Relaxed surfaces of Ag2HgSiSe4 (I-4)

Miller indices refer to the conventional cell with roughly a = 6.2 Å, c = 10.8 Å. A slab's termination, or an adsorbate's site, needn't be the most stable one. Unless it was free, the lattice is the bulk crystal's, which may come from another functional.

A (001) slab (6 Ag, 3 Hg, 12 Se and 3 Si atoms), relaxed in r2SCAN+rVV10 with the first 10 atoms held:
24
Lattice="6.0029 0 0 0 6.0029 0 0 0 31.352" pbc="T T F"
Hg 0 0 12.851
Ag 3.001 3.001 12.851
Se 1.361 1.681 14.399
Se 4.641 4.322 14.399
Ag 3.001 0 15.676
Si 0 3.001 15.676
Se 4.682 1.64 16.953
Se 1.32 4.363 16.953
Ag 0 0 18.501
Hg 3.001 3.001 18.501
Ag 0 0 8.6
Se 1.949 1.505 8.715
Se 4.054 4.498 8.715
Ag 0 3.001 9.81
Si 3.001 0 10.043
Se 4.351 1.365 11.36
Se 1.652 4.638 11.36
Se 1.599 1.292 20.139
Se 4.404 4.711 20.139
Si 3.001 0 21.377
Ag 0 3.001 21.49
Se 4.041 1.525 22.803
Se 1.962 4.478 22.803
Hg 0 0 23.024

A (103) slab (8 Ag, 4 Hg, 16 Se and 4 Si atoms), relaxed in r2SCAN+rVV10 with the first 13 atoms held:
32
Lattice="6.0029 0 0 -3.0014 10.6305 0 0 0 26.7233" pbc="T T F"
Se 1.64 6.302 11.128
Hg 3.001 8.55 11.546
Se 1.32 10.526 12.134
Ag 0 1.963 12.344
Se 4.363 4.066 12.532
Ag 0 6.007 13.142
Se -1.32 8.22 13.582
Si 0 10.051 13.939
Se 1.64 1.218 14.319
Hg 3.001 3.465 14.737
Se 1.32 5.441 15.325
Ag 3.001 7.509 15.535
Se 1.361 9.612 15.723
Se 1.468 7.911 7.362
Se 4.785 1.031 7.544
Si 2.423 9.623 8.215
Se 4.141 5 8.803
Hg -0.211 3.038 9.068
Ag -0.24 7.05 9.217
Se -1.679 9.431 9.396
Ag 3.46 0.528 9.71
Se 1.861 2.569 10.474
Si 3.03 4.556 10.751
Ag 0.29 1.041 16.626
Se 4.653 3.154 16.755
Si -0.089 5.085 17.163
Se -1.188 7.059 17.429
Hg -0.283 10.096 17.535
Ag 2.453 2.716 18.201
Ag 2.87 5.892 18.396
Se 1.171 0.551 19.033
Se 0.882 4.642 19.143

A (105) slab (10 Ag, 5 Hg, 20 Se and 5 Si atoms), relaxed in r2SCAN+rVV10 with the first 17 atoms held:
40
Lattice="6.0029 0 0 -3.0014 16.0358 0 0 0 26.1077" pbc="T T F"
Si 3.001 14.222 10.902
Se -1.681 9.429 11.343
Ag 3.001 4.8 11.431
Se 1.64 15.908 11.631
Ag 0 11.414 11.959
Se 1.681 6.881 12.302
Hg 0 1.991 12.488
Se -1.64 13.437 12.562
Si 3.001 8.605 13.017
Se 4.322 3.811 13.458
Ag 0 15.218 13.546
Se 1.64 10.29 13.747
Ag 0 5.796 14.075
Se 1.681 1.263 14.417
Hg 3.001 12.409 14.604
Se 4.363 7.819 14.677
Si 3.001 2.987 15.132
Se 3.883 2.431 8.15
Ag 5.636 0.664 8.646
Se -1.798 14.805 9.044
Se 4.14 5.901 9.209
Si 4.913 3.828 9.495
Ag 2.936 0.483 9.742
Se 1.317 12.92 10.023
Se 0.904 3.347 10.314
Ag 2.546 10.868 10.434
Hg -0.342 7.2 10.823
Se 1.183 14.12 15.517
Se 1.547 4.527 15.923
Ag 0.358 9.491 15.956
Ag 5.908 0.017 16.216
Hg 2.456 6.986 16.421
Se -1.346 11.487 16.462
Se 4.5 2.374 16.771
Si -0.054 13.208 17.307
Hg 2.979 0.583 17.587
Ag 2.397 10.76 17.768
Se 1.335 8.445 18.07
Se -1.615 14.816 18.078
Se 1.275 12.769 18.968
